Relaxed structures: Pt2AgSe3

In Pt2AgSe3, a fraction x of the Se atoms was replaced by S. Every composition used one cell of 12 atoms with 6 of these sites, and the atoms and the lattice relaxed.

Pt2AgSe3 (P-3m1), relaxed in PBEsol (our DFT code):
{"group": "P-3m1", "cell": {"a": 7.372, "c": 5.076}, "sites": [["Ag", "2d", "1/3", "2/3", 0.6495], ["Pt", "1a", 0, 0, 0], ["Pt", "3e", 0, 0.5, 0], ["Se", "6i", 0.173, 0.3459, 0.2484]]}

Pt2AgSe3 (P-3m1), relaxed in SOGGA (VASP):
{"group": "P-3m1", "cell": {"a": 7.332, "c": 5.037}, "sites": [["Ag", "2d", "1/3", "2/3", 0.6489], ["Pt", "1a", 0, 0, 0], ["Pt", "3e", 0, 0.5, 0], ["Se", "6i", 0.1728, 0.3456, 0.2511]]}

Pt2AgSe3 (P-3m1), relaxed in B1WC (VASP):
{"group": "P-3m1", "cell": {"a": 7.335, "c": 5.159}, "sites": [["Ag", "2d", "1/3", "2/3", 0.647], ["Pt", "1a", 0, 0, 0], ["Pt", "3e", 0, 0.5, 0], ["Se", "6i", 0.1725, 0.345, 0.2429]]}

Pt2AgSe3 (P-3m1), relaxed in HSE06 (our DFT code):
{"group": "P-3m1", "cell": {"a": 7.382, "c": 5.368}, "sites": [["Ag", "2d", "1/3", "2/3", 0.647], ["Pt", "1a", 0, 0, 0], ["Pt", "3e", 0, 0.5, 0], ["Se", "6i", 0.1722, 0.3444, 0.2323]]}

Pt4Ag2Se5S (Cm), relaxed in PBEsol (our DFT code):
{"group": "Cm", "cell": {"a": 12.613, "b": 7.359, "c": 5.073, "beta": 90.47}, "sites": [["Ag", "2a", 0.1673, 0.5, 0.6441], ["Ag", "2a", 0.3323, 0, 0.3527], ["Pt", "2a", 0.4982, 0.5, 0.0037], ["Pt", "2a", 0.4989, 0, 0.9992], ["Pt", "4b", 0.2512, 0.2561, 0.0045], ["S", "2a", 0.3288, 0.5, 0.2232], ["Se", "2a", 0.1736, 0, 0.7654], ["Se", "4b", 0.0862, 0.2616, 0.2544], ["Se", "4b", 0.4131, 0.2415, 0.747]]}

Pt4Ag2Se5S (Cm), relaxed in HSE06 (our DFT code):
{"group": "Cm", "cell": {"a": 12.625, "b": 7.36, "c": 5.386, "beta": 91.82}, "sites": [["Ag", "2a", 0.1619, 0.5, 0.6439], ["Ag", "2a", 0.3355, 0, 0.3537], ["Pt", "2a", 0.4986, 0.5, 0.0032], ["Pt", "2a", 0.4991, 0, 0.0003], ["Pt", "4b", 0.2513, 0.2555, 0.003], ["S", "2a", 0.3318, 0.5, 0.2087], ["Se", "2a", 0.1704, 0, 0.7801], ["Se", "4b", 0.0885, 0.2602, 0.2381], ["Se", "4b", 0.4116, 0.2429, 0.7639]]}

Pt4Ag2Se3S3 (P3m1), relaxed in PBEsol (our DFT code):
{"group": "P3m1", "cell": {"a": 7.22, "c": 5.029}, "sites": [["Ag", "1a", 0, 0, 0.373], ["Ag", "1c", "2/3", "1/3", 0.6443], ["Pt", "1b", "1/3", "2/3", 0.9855], ["Pt", "3d", 0.3253, 0.1627, 0.993], ["S", "3d", 0.1594, 0.3188, 0.7611], ["Se", "3d", 0.5055, 0.0111, 0.245]]}

Pt4Ag2Se3S3 (P3m1), relaxed in SOGGA (VASP):
{"group": "P3m1", "cell": {"a": 7.178, "c": 4.994}, "sites": [["Ag", "1a", 0, 0, 0.3739], ["Ag", "1c", "2/3", "1/3", 0.6444], ["Pt", "1b", "1/3", "2/3", 0.985], ["Pt", "3d", 0.3249, 0.1624, 0.9926], ["S", "3d", 0.1598, 0.3196, 0.7588], ["Se", "3d", 0.5054, 0.0109, 0.2475]]}

Pt4Ag2Se3S3 (P3m1), relaxed in B1WC (VASP):
{"group": "P3m1", "cell": {"a": 7.169, "c": 5.125}, "sites": [["Ag", "1a", 0, 0, 0.3749], ["Ag", "1c", "2/3", "1/3", 0.6424], ["Pt", "1b", "1/3", "2/3", 0.9863], ["Pt", "3d", 0.3255, 0.1627, 0.9935], ["S", "3d", 0.1599, 0.3199, 0.7652], ["Se", "3d", 0.5048, 0.0097, 0.2401]]}

Pt4Ag2Se3S3 (P3m1), relaxed in HSE06 (our DFT code):
{"group": "P3m1", "cell": {"a": 7.218, "c": 5.329}, "sites": [["Ag", "1a", 0, 0, 0.3758], ["Ag", "1c", "2/3", "1/3", 0.6425], ["Pt", "1b", "1/3", "2/3", 0.9871], ["Pt", "3d", 0.3259, 0.1629, 0.9942], ["S", "3d", 0.1601, 0.3201, 0.7748], ["Se", "3d", 0.5044, 0.0088, 0.2292]]}

Pt4Ag2SeS5 (Cm), relaxed in PBEsol (our DFT code):
{"group": "Cm", "cell": {"a": 12.382, "b": 7.073, "c": 5.015, "beta": 90.52}, "sites": [["Ag", "2a", 0.1648, 0.5, 0.6231], ["Ag", "2a", 0.3381, 0, 0.3713], ["Pt", "2a", 0.498, 0.5, 0.005], ["Pt", "2a", 0.4996, 0, 0.9985], ["Pt", "4b", 0.2506, 0.2548, 0.004], ["S", "2a", 0.3283, 0.5, 0.2477], ["S", "4b", 0.0877, 0.2607, 0.23], ["S", "4b", 0.4115, 0.2424, 0.7727], ["Se", "2a", 0.1714, 0, 0.741]]}

Pt4Ag2SeS5 (Cm), relaxed in HSE06 (our DFT code):
{"group": "Cm", "cell": {"a": 12.378, "b": 7.07, "c": 5.316, "beta": 90.29}, "sites": [["Ag", "2a", 0.165, 0.5, 0.6215], ["Ag", "2a", 0.3371, 0, 0.3723], ["Pt", "2a", 0.4983, 0.5, 0.0044], ["Pt", "2a", 0.4995, 0, 0.9998], ["Pt", "4b", 0.2506, 0.2547, 0.003], ["S", "2a", 0.3291, 0.5, 0.232], ["S", "4b", 0.087, 0.2593, 0.2169], ["S", "4b", 0.4125, 0.2437, 0.7864], ["Se", "2a", 0.1707, 0, 0.7573]]}

Pt2AgS3 (P-3m1), relaxed in PBEsol (our DFT code):
{"group": "P-3m1", "cell": {"a": 7.062, "c": 4.993}, "sites": [["Ag", "2d", "1/3", "2/3", 0.6213], ["Pt", "1a", 0, 0, 0], ["Pt", "3e", 0, 0.5, 0], ["S", "6i", 0.173, 0.346, 0.235]]}

Pt2AgS3 (P-3m1), relaxed in SOGGA (VASP):
{"group": "P-3m1", "cell": {"a": 7.019, "c": 4.96}, "sites": [["Ag", "2d", "1/3", "2/3", 0.6208], ["Pt", "1a", 0, 0, 0], ["Pt", "3e", 0, 0.5, 0], ["S", "6i", 0.1727, 0.3455, 0.2372]]}

Pt2AgS3 (P-3m1), relaxed in B1WC (VASP):
{"group": "P-3m1", "cell": {"a": 7.012, "c": 5.09}, "sites": [["Ag", "2d", "1/3", "2/3", 0.6204], ["Pt", "1a", 0, 0, 0], ["Pt", "3e", 0, 0.5, 0], ["S", "6i", 0.1722, 0.3444, 0.2308]]}
